Relaxed crystal structures

V2CN (R-3m), relaxed in r2SCAN:
{"group": "R-3m", "cell": {"a": 2.922, "c": 14.335}, "sites": [["V", "6c", 0, 0, 0.2555], ["C", "3a", 0, 0, 0], ["N", "3b", 0, 0, 0.5]]}

V2SiC (P63/mmc), relaxed in r2SCAN:
{"group": "P6_3/mmc", "cell": {"a": 2.947, "c": 11.884}, "sites": [["V", "4f", "1/3", "2/3", 0.5935], ["Si", "2c", "1/3", "2/3", 0.25], ["C", "2a", 0, 0, 0]]}

V2CN (P63/mmc), relaxed in r2SCAN:
{"group": "P6_3/mmc", "cell": {"a": 2.806, "c": 10.221}, "sites": [["V", "4f", "1/3", "2/3", 0.6195], ["N", "2b", 0, 0, 0.25], ["C", "2a", 0, 0, 0]]}

Cr2BC (Cmcm), relaxed in r2SCAN:
{"group": "Cmcm", "cell": {"a": 2.954, "b": 15.924, "c": 2.927}, "sites": [["Cr", "4c", 0, 0.0702, 0.25], ["Cr", "4c", 0, 0.3106, 0.25], ["B", "4c", 0, 0.4683, 0.25], ["C", "4c", 0, 0.1885, 0.25]]}
